Relaxed surfaces of Ti3CO (C2/c)

Miller indices refer to the conventional cell with roughly a = 10.0 Å, b = 9.1 Å, c = 5.3 Å, beta = 98.2°. A slab's termination, or an adsorbate's site, needn't be the most stable one. Unless it was free, the lattice is the bulk crystal's, which may come from another functional.

A (110) slab with Ti6O2 beyond the crystal's formula (C14O16Ti48), relaxed in r2SCAN:
78
Lattice="6.7249 0 0 -1.0678 10.4132 0 0 0 27.2733" pbc="T T F"
Ti 0.076 6.599 7.46
Ti 0.759 1.716 7.58
O 5.504 2.073 7.615
O 4.913 7.204 7.621
C 0.925 8.299 7.988
Ti 3.602 2.471 8.115
Ti 2.95 7.723 8.128
O 4.077 4.364 8.617
Ti 5.674 8.844 8.621
O 3.599 9.558 8.623
Ti 6.052 3.68 8.754
Ti 1.56 10.107 8.778
Ti 2.076 4.794 8.899
C 0.691 0.392 9.123
C 0.13 5.573 9.178
Ti 5.406 0.886 9.379
Ti 4.831 6.106 9.419
Ti 1.438 2.229 9.999
Ti 0.891 7.388 10.01
Ti 4.027 3.674 10.661
Ti 3.456 8.906 10.653
Ti -0.416 10.114 11.137
Ti 0.084 4.904 11.165
C 5.373 0.266 11.375
C 4.811 5.477 11.419
Ti 3.413 0.98 11.641
Ti 2.853 6.196 11.611
O 1.363 1.449 12.005
O 0.804 6.669 12.005
Ti 6.004 2.103 12.146
Ti 5.448 7.321 12.134
C 4.07 2.755 12.528
C 3.529 7.97 12.517
Ti 2.073 3.221 12.838
Ti 1.524 8.439 12.827
O 0.069 3.944 13.125
O -0.469 9.166 13.117
Ti 4.766 4.578 13.277
Ti 4.234 9.802 13.254
Ti 1.423 0.611 14.02
Ti 0.891 5.836 13.997
O 5.588 6.469 14.149
O 6.126 1.247 14.156
Ti 4.133 1.974 14.447
Ti 3.584 7.192 14.436
C 1.587 7.658 14.746
C 2.128 2.443 14.756
Ti 0.209 3.092 15.139
Ti -0.347 8.31 15.127
O 4.853 3.745 15.268
O 4.295 8.964 15.268
Ti 2.245 9.433 15.632
Ti 2.804 4.217 15.662
C 0.847 4.936 15.854
C 0.284 10.147 15.898
Ti 6.073 0.299 16.136
Ti 5.573 5.509 16.108
Ti 2.201 1.507 16.621
Ti 1.63 6.739 16.612
Ti 4.766 3.025 17.263
Ti 4.219 8.184 17.274
Ti 0.826 4.307 17.854
Ti 0.251 9.527 17.895
C 5.527 4.84 18.095
C 4.966 10.021 18.15
Ti 3.581 5.619 18.375
Ti 4.097 0.306 18.496
Ti -0.395 6.734 18.52
O 2.058 0.855 18.65
Ti -0.017 1.569 18.652
O 1.58 6.049 18.656
Ti 2.707 2.69 19.145
Ti 2.055 7.942 19.159
C 4.732 2.114 19.285
O 0.744 3.209 19.652
O 0.153 8.34 19.658
Ti 4.898 8.698 19.693
Ti 5.581 3.814 19.813

A (110) slab with Ti6O2 beyond the crystal's formula (C6O8Ti24), relaxed in r2SCAN:
38
Lattice="5.2339 0 0 0.686 6.6898 0 0 0 27.2733" pbc="T T F"
Ti 3.735 0.862 7.562
O 3.745 5.669 7.628
Ti 3.144 3.813 8.13
O 1.315 4.522 8.621
Ti 2.233 6.41 8.789
Ti 0.583 2.598 8.886
C 4.963 0.7 9.125
Ti 4.884 5.451 9.404
Ti 3.206 1.665 9.976
Ti 1.976 4.364 10.664
Ti 0.358 0.597 11.152
C 5.51 5.354 11.41
Ti 4.607 3.475 11.631
O 3.912 1.487 12.004
Ti 3.738 6.18 12.122
C 2.905 4.327 12.525
Ti 2.232 2.385 12.833
O 1.312 0.469 13.111
Ti 1.161 5.216 13.27
Ti 4.759 1.474 14.003
O 4.608 6.221 14.163
Ti 3.688 4.304 14.441
C 3.015 2.363 14.748
Ti 2.182 0.509 15.151
O 2.008 5.202 15.269
Ti 1.313 3.215 15.642
C 0.41 1.336 15.864
Ti 5.562 6.092 16.122
Ti 3.944 2.326 16.609
Ti 2.714 5.025 17.297
Ti 1.036 1.239 17.87
C 0.957 5.99 18.148
Ti 5.337 4.092 18.387
Ti 3.687 0.28 18.485
O 4.605 2.167 18.652
Ti 2.776 2.877 19.144
O 2.175 1.02 19.645
Ti 2.185 5.828 19.711

A (110) slab with Ti10O4 beyond the crystal's formula (C14O18Ti52), relaxed in r2SCAN:
84
Lattice="6.7249 0 0 -1.0678 10.4132 0 0 0 29.6798" pbc="T T F"
Ti 0.986 9.604 7.608
O -0.941 10.149 7.691
Ti 4.902 0.178 8.134
Ti 0.091 6.63 8.606
Ti 0.76 1.451 8.712
O 5.469 2.062 8.675
O 4.922 7.235 8.803
Ti 3 7.916 8.925
C 0.964 8.349 9.219
Ti 3.492 2.441 9.31
Ti 5.749 9.064 9.538
Ti 6.037 3.703 9.785
O 4.064 4.38 9.771
O 3.707 9.567 9.9
Ti 2.065 4.83 10.057
Ti 1.635 10.187 10.105
C 0.113 5.606 10.313
C 0.723 0.441 10.485
Ti 4.814 6.141 10.58
Ti 5.432 0.994 10.67
Ti 1.405 2.279 11.227
Ti 0.934 7.391 11.151
Ti 4.021 3.669 11.828
Ti 3.569 8.893 11.835
Ti 0.084 4.909 12.304
Ti -0.398 10.103 12.377
C 5.381 0.263 12.615
C 4.819 5.469 12.584
Ti 3.405 0.976 12.882
Ti 2.863 6.17 12.858
O 1.348 1.478 13.219
O 0.822 6.644 13.175
Ti 5.991 2.09 13.425
Ti 5.468 7.298 13.369
C 4.069 2.759 13.735
C 3.548 7.963 13.712
Ti 1.543 8.436 13.991
Ti 2.079 3.238 14.053
O 0.071 3.97 14.314
O -0.472 9.157 14.329
Ti 4.77 4.585 14.457
Ti 4.222 9.801 14.474
Ti 1.435 0.612 15.205
Ti 0.887 5.829 15.223
O 6.129 1.256 15.351
O 5.586 6.443 15.366
Ti 3.578 7.175 15.627
Ti 4.114 1.977 15.689
C 1.589 7.654 15.945
C 2.109 2.45 15.968
Ti 0.189 3.116 16.311
Ti -0.334 8.323 16.255
O 4.835 3.769 16.505
O 4.309 8.935 16.461
Ti 2.794 4.243 16.822
Ti 2.252 9.437 16.797
C 0.838 4.944 17.095
C 0.276 10.15 17.065
Ti 6.055 0.311 17.303
Ti 5.573 5.504 17.376
Ti 2.088 1.52 17.845
Ti 1.636 6.744 17.851
Ti 4.723 3.022 18.529
Ti 4.252 8.134 18.453
Ti 0.225 9.419 19.01
Ti 0.843 4.272 19.099
C 4.934 9.972 19.194
C 5.544 4.807 19.367
Ti 4.023 0.226 19.575
Ti 3.592 5.583 19.623
O 1.95 0.846 19.78
O 1.593 6.033 19.909
Ti -0.38 6.71 19.894
Ti -0.091 1.35 20.141
Ti 2.165 7.973 20.37
C 4.693 2.064 20.461
Ti 2.657 2.497 20.755
O 0.736 3.178 20.876
O 0.188 8.351 21.005
Ti 4.897 8.962 20.968
Ti 5.566 3.784 21.073
Ti 0.755 10.235 21.546
O 6.598 0.264 21.989
Ti 4.671 0.81 22.072

A (110) slab with Ti2O2 beyond the crystal's formula (C16O18Ti50), relaxed in r2SCAN:
84
Lattice="5.2339 0 0 1.372 13.3796 0 0 0 29.6798" pbc="T T F"
Ti 1.893 8.55 7.555
O 1.16 6.89 7.668
Ti 4.648 7.387 8.596
Ti 3.852 0.808 8.665
O 3.789 5.588 8.81
O 4.469 12.345 8.813
C 2.265 1.786 9.208
C 2.977 8.451 9.219
Ti 3.719 10.451 9.15
Ti 3.056 3.756 9.286
Ti 2.053 6.561 9.499
O 1.282 4.549 9.818
Ti 2.917 13.257 9.839
O 2.022 11.292 9.89
Ti 1.223 9.32 10.031
Ti 0.593 2.6 10.052
C 4.911 0.735 10.392
C 5.551 7.406 10.394
Ti 4.863 5.437 10.619
Ti 5.579 12.165 10.612
Ti 3.184 1.65 11.233
Ti 3.823 8.301 11.178
Ti 1.997 4.415 11.831
Ti 2.662 11.069 11.86
Ti 1.069 7.3 12.324
Ti 0.368 0.617 12.375
C 5.53 5.374 12.593
C 6.202 12.054 12.596
Ti 4.613 3.494 12.843
Ti 5.29 10.173 12.852
O 3.917 1.501 13.208
O 4.618 8.184 13.184
Ti 3.783 6.182 13.401
Ti 4.434 12.863 13.357
C 2.913 4.338 13.724
C 3.589 11.014 13.726
Ti 2.234 2.396 14.031
Ti 2.923 9.069 14.015
O 1.308 0.469 14.333
O 1.982 7.162 14.326
Ti 1.165 5.217 14.459
Ti 1.838 11.89 14.47
Ti 4.768 1.49 15.21
Ti 5.44 8.163 15.221
O 5.298 12.91 15.347
O 4.624 6.218 15.354
Ti 4.372 10.984 15.649
Ti 3.683 4.31 15.665
C 3.017 2.365 15.954
C 3.693 9.042 15.955
Ti 2.172 0.516 16.323
Ti 2.822 7.197 16.279
O 1.988 5.196 16.496
O 2.688 11.879 16.472
Ti 1.316 3.206 16.828
Ti 1.992 9.885 16.837
C 0.404 1.326 17.084
C 1.076 8.006 17.087
Ti 6.238 12.763 17.305
Ti 5.537 6.08 17.356
Ti 3.944 2.311 17.819
Ti 4.608 8.964 17.848
Ti 3.422 11.73 18.447
Ti 2.783 5.079 18.502
Ti 1.027 1.215 19.067
Ti 1.743 7.942 19.061
C 1.055 5.973 19.286
C 1.695 12.645 19.288
Ti 5.383 4.06 19.649
Ti 6.013 10.779 19.628
Ti 3.689 0.122 19.841
O 4.583 2.088 19.79
O 5.324 8.831 19.861
Ti 4.553 6.818 20.18
Ti 3.55 9.624 20.394
Ti 2.887 2.929 20.53
C 3.629 4.929 20.461
C 4.34 11.594 20.471
O 2.137 1.034 20.867
O 2.817 7.792 20.87
Ti 2.754 12.572 21.015
Ti 1.958 5.993 21.084
O 5.446 6.49 22.011
Ti 4.712 4.83 22.125

A (110) slab with Ti8O4 beyond the crystal's formula (C14O18Ti50), relaxed in r2SCAN:
82
Lattice="5.2339 0 0 1.372 13.3796 0 0 0 29.6798" pbc="T T F"
Ti 1.896 8.555 7.557
O 1.176 6.894 7.672
Ti 4.659 7.412 8.598
Ti 3.715 0.867 8.779
O 3.816 5.607 8.793
O 4.397 12.37 8.839
C 2.976 8.447 9.226
Ti 3.729 10.445 9.174
Ti 3.106 3.848 9.32
Ti 2.053 6.563 9.501
O 1.291 4.543 9.8
O 2.017 11.256 9.902
Ti 1.222 9.313 10.041
Ti 2.943 13.112 10.059
Ti 0.609 2.59 10.159
C 4.974 0.694 10.319
C 5.552 7.408 10.397
Ti 4.868 5.438 10.618
Ti 5.563 12.148 10.607
Ti 3.218 1.689 11.173
Ti 3.822 8.293 11.185
Ti 2.028 4.464 11.819
Ti 2.644 11.043 11.887
Ti 1.073 7.301 12.329
Ti 0.344 0.592 12.373
C 5.542 5.371 12.598
C 6.174 12.041 12.611
Ti 4.639 3.48 12.842
Ti 5.274 10.171 12.87
O 3.908 1.494 13.205
O 4.611 8.181 13.193
Ti 4.386 12.881 13.285
Ti 3.796 6.179 13.407
C 2.925 4.331 13.714
C 3.576 11.022 13.741
Ti 2.237 2.394 14.02
Ti 2.91 9.071 14.028
O 1.313 0.466 14.308
O 1.982 7.165 14.322
Ti 1.179 5.22 14.46
Ti 1.831 11.904 14.477
Ti 4.775 1.476 15.203
Ti 5.427 8.16 15.22
O 4.624 6.214 15.357
O 5.293 12.914 15.372
Ti 3.696 4.308 15.652
Ti 4.369 10.986 15.66
C 3.03 2.357 15.939
C 3.681 9.049 15.966
Ti 2.81 7.201 16.273
Ti 2.22 0.498 16.394
O 1.995 5.199 16.487
O 2.697 11.886 16.474
Ti 1.332 3.209 16.81
Ti 1.967 9.9 16.838
C 0.432 1.339 17.069
C 1.064 8.008 17.082
Ti 6.262 12.788 17.307
Ti 5.533 6.078 17.351
Ti 3.962 2.336 17.793
Ti 4.578 8.916 17.861
Ti 2.784 5.087 18.495
Ti 3.388 11.691 18.506
Ti 1.043 1.232 19.072
Ti 1.738 7.941 19.062
C 1.054 5.972 19.283
C 1.631 12.685 19.361
Ti 5.996 10.79 19.521
Ti 3.663 0.267 19.621
Ti 5.383 4.067 19.639
O 4.589 2.124 19.778
O 5.315 8.837 19.88
Ti 4.553 6.816 20.179
Ti 3.5 9.532 20.36
Ti 2.877 2.934 20.505
C 3.63 4.932 20.454
O 2.209 1.01 20.841
O 2.789 7.773 20.887
Ti 2.89 12.513 20.9
Ti 1.947 5.968 21.082
O 5.43 6.485 22.007
Ti 4.71 4.824 22.123
